Relaxed structures: Ir(001) on CaSnO3(001) (orthorhombic perovskite structure)

The metal film is strained to fit the substrate, and the learned potential PET-MAD placed it. DFT then relaxed the substrate's upper half and the film's two nearest planes, with the rest of the film rigid.

The interface (16 Ca, 48 Ir, 48 O and 16 Sn atoms), relaxed in r2SCAN+rVV10:
128
Lattice="0 7.8699 0 -11.3406 0 0 0 0 28.5573" pbc="T T F"
O -6.635 0.076 5.501
O -0.965 0.076 5.501
O -6.635 3.852 5.5
O -0.964 3.852 5.5
O -8.803 5.899 5.723
O -3.133 5.899 5.723
Ca -11.196 5.899 5.983
Ca -5.526 5.899 5.983
Ca -11.221 1.964 6.239
Ca -5.551 1.964 6.239
Sn -8.333 4.014 6.45
Sn -2.663 4.014 6.45
O -8.83 1.964 6.548
O -3.16 1.964 6.548
Sn -8.333 7.784 6.45
Sn -2.663 7.784 6.45
O -10.155 4.285 7.424
O -4.485 4.285 7.424
O -10.155 7.514 7.425
O -4.485 7.514 7.425
O -7.462 4.288 8.237
O -1.792 4.288 8.237
O -7.462 7.513 8.238
O -1.792 7.513 8.238
O -5.923 1.965 8.521
O -0.253 1.965 8.521
Sn -11.323 0.006 9.113
Sn -5.653 0.006 9.113
Sn -11.323 3.926 9.112
Sn -5.653 3.926 9.112
Ca -8.233 1.966 9.19
Ca -2.563 1.966 9.19
Ca -8.822 5.899 9.153
Ca -3.151 5.899 9.153
O -11.106 5.901 9.661
O -5.436 5.901 9.661
O -9.643 0.428 10.229
O -3.973 0.428 10.229
O -9.643 3.507 10.229
O -3.973 3.507 10.229
O -1.079 0.384 10.834
O -6.785 0.467 10.797
O -6.775 3.51 10.81
O -1.102 3.49 10.783
O -8.306 5.929 11.382
O -2.57 5.904 11.377
Ca -11.02 1.963 11.754
Sn -8.444 0.046 11.908
Ca -5.357 1.98 11.859
Sn -2.801 3.922 11.865
Sn -8.437 3.958 11.882
Sn -2.812 7.868 11.887
Ca -5.87 5.905 12.023
Ca -0.218 5.923 11.994
O -8.71 1.994 12.445
O -3.032 1.964 12.352
O -4.5 4.283 12.96
O -4.443 7.479 13.08
O -10.048 4.39 13.158
O -10.117 7.437 13.153
O -1.527 4.299 13.421
O -7.18 7.398 13.46
O -7.234 4.366 13.573
O -1.632 7.592 13.576
O -0.137 1.977 13.969
O -5.895 1.937 14.102
Ca -8.68 6.057 14.409
Ca -2.486 1.855 14.506
Ca -2.828 5.849 14.54
Ca -8.22 2.453 14.611
Sn -11.326 3.877 14.708
Sn -5.659 0 14.795
Sn -11.317 0.114 14.796
Sn -5.461 3.853 14.789
O -5.004 5.868 15.226
O -0.435 5.861 15.195
O -3.419 3.669 15.352
O -9.15 0.61 15.742
O -3.79 0.554 15.776
O -9.116 4.439 15.855
Ir -10.364 3.506 17.149
Ir -2.77 3.618 17.243
Ir -0.818 5.628 17.245
Ir -10.282 7.528 17.232
Ir -8.363 1.65 17.329
Ir -0.863 1.618 17.279
Ir -4.67 1.661 17.318
Ir -6.494 3.593 17.298
Ir -8.341 5.598 17.315
Ir -4.69 5.621 17.28
Ir -2.705 7.51 17.26
Ir -6.54 7.569 17.34
Ir -8.421 3.577 19.138
Ir -4.612 3.626 19.131
Ir -0.847 3.634 19.067
Ir -2.739 5.598 19.095
Ir -0.844 7.569 19.105
Ir -6.519 1.637 19.152
Ir -10.305 1.69 19.161
Ir -2.728 1.688 19.152
Ir -10.298 5.608 19.162
Ir -6.522 5.569 19.154
Ir -8.419 7.508 19.174
Ir -4.624 7.543 19.169
Ir -8.407 1.654 21.06
Ir -4.627 1.654 21.06
Ir -0.846 1.654 21.06
Ir -10.297 3.622 21.06
Ir -6.517 3.622 21.06
Ir -2.737 3.622 21.06
Ir -8.407 5.589 21.06
Ir -4.627 5.589 21.06
Ir -0.846 5.589 21.06
Ir -10.297 7.557 21.06
Ir -6.517 7.557 21.06
Ir -2.737 7.557 21.06
Ir -10.297 1.654 22.977
Ir -6.517 1.654 22.977
Ir -2.737 1.654 22.977
Ir -8.407 3.622 22.977
Ir -4.627 3.622 22.977
Ir -0.846 3.622 22.977
Ir -10.297 5.589 22.977
Ir -6.517 5.589 22.977
Ir -2.737 5.589 22.977
Ir -8.407 7.557 22.977
Ir -4.627 7.557 22.977
Ir -0.846 7.557 22.977

The substrate's slab alone (16 Ca, 48 O and 16 Sn atoms), relaxed in r2SCAN+rVV10:
80
Lattice="0 7.8699 0 -11.3406 0 0 0 0 28.5573" pbc="T T F"
O -6.635 0.076 5.501
O -0.965 0.076 5.501
O -6.635 3.852 5.5
O -0.964 3.852 5.5
O -8.803 5.899 5.723
O -3.133 5.899 5.723
Ca -11.196 5.899 5.983
Ca -5.526 5.899 5.983
Ca -11.221 1.964 6.239
Ca -5.551 1.964 6.239
Sn -8.333 4.014 6.45
Sn -2.663 4.014 6.45
O -8.83 1.964 6.548
O -3.16 1.964 6.548
Sn -8.333 7.784 6.45
Sn -2.663 7.784 6.45
O -10.155 4.285 7.424
O -4.485 4.285 7.424
O -10.155 7.514 7.425
O -4.485 7.514 7.425
O -7.462 4.288 8.237
O -1.792 4.288 8.237
O -7.462 7.513 8.238
O -1.792 7.513 8.238
O -5.923 1.965 8.521
O -0.253 1.965 8.521
Sn -11.323 0.006 9.113
Sn -5.653 0.006 9.113
Sn -11.323 3.926 9.112
Sn -5.653 3.926 9.112
Ca -8.233 1.966 9.19
Ca -2.563 1.966 9.19
Ca -8.822 5.899 9.153
Ca -3.151 5.899 9.153
O -11.106 5.901 9.661
O -5.436 5.901 9.661
O -9.643 0.428 10.229
O -3.973 0.428 10.229
O -9.643 3.507 10.229
O -3.973 3.507 10.229
O -6.808 0.441 10.815
O -1.137 0.441 10.815
O -6.808 3.491 10.815
O -1.137 3.491 10.815
O -8.264 5.901 11.375
O -2.594 5.901 11.375
Ca -11.062 1.966 11.85
Ca -5.392 1.966 11.85
Sn -8.483 0.008 11.928
Sn -2.813 0.008 11.928
Sn -8.483 3.925 11.928
Sn -2.813 3.925 11.928
Ca -5.981 5.901 11.89
Ca -0.311 5.901 11.89
O -8.758 1.966 12.524
O -3.088 1.966 12.524
O -10.291 4.291 12.805
O -4.621 4.291 12.805
O -10.292 7.511 12.804
O -4.621 7.511 12.804
O -7.313 4.288 13.614
O -1.643 4.288 13.614
O -7.313 7.514 13.615
O -1.643 7.514 13.615
O -5.992 1.966 14.498
O -0.322 1.966 14.498
Sn -11.162 4.016 14.592
Sn -5.492 4.016 14.592
Sn -11.162 7.786 14.591
Sn -5.492 7.786 14.591
Ca -8.38 1.966 14.803
Ca -2.71 1.966 14.803
Ca -8.355 5.901 15.055
Ca -2.685 5.901 15.055
O -5.963 5.901 15.319
O -0.292 5.901 15.319
O -9.463 0.078 15.54
O -3.793 0.078 15.54
O -9.463 3.854 15.54
O -3.793 3.854 15.54

The strained film alone (48 Ir atoms), relaxed in r2SCAN+rVV10:
48
Lattice="0 7.8699 0 -11.3406 0 0 0 0 28.5573" pbc="T T F"
Ir -8.731 1.077 17.652
Ir -4.951 1.077 17.652
Ir -1.17 1.077 17.652
Ir -10.621 3.044 17.652
Ir -6.841 3.044 17.652
Ir -3.061 3.044 17.652
Ir -8.731 5.012 17.652
Ir -4.951 5.012 17.652
Ir -1.17 5.012 17.652
Ir -10.621 6.979 17.652
Ir -6.841 6.979 17.652
Ir -3.061 6.979 17.652
Ir -10.62 1.077 19.465
Ir -6.84 1.077 19.465
Ir -3.06 1.077 19.465
Ir -8.73 3.045 19.465
Ir -4.95 3.045 19.465
Ir -1.17 3.045 19.465
Ir -10.62 5.012 19.465
Ir -6.84 5.012 19.465
Ir -3.06 5.012 19.465
Ir -8.73 6.98 19.465
Ir -4.95 6.98 19.465
Ir -1.17 6.98 19.465
Ir -8.73 1.078 21.394
Ir -4.95 1.078 21.394
Ir -1.169 1.078 21.394
Ir -10.62 3.045 21.394
Ir -6.84 3.045 21.394
Ir -3.06 3.045 21.394
Ir -8.73 5.013 21.394
Ir -4.95 5.013 21.394
Ir -1.169 5.013 21.394
Ir -10.62 6.98 21.394
Ir -6.84 6.98 21.394
Ir -3.06 6.98 21.394
Ir -10.62 1.078 23.311
Ir -6.84 1.078 23.311
Ir -3.06 1.078 23.311
Ir -8.73 3.045 23.311
Ir -4.95 3.045 23.311
Ir -1.169 3.045 23.311
Ir -10.62 5.013 23.311
Ir -6.84 5.013 23.311
Ir -3.06 5.013 23.311
Ir -8.73 6.98 23.311
Ir -4.95 6.98 23.311
Ir -1.169 6.98 23.311
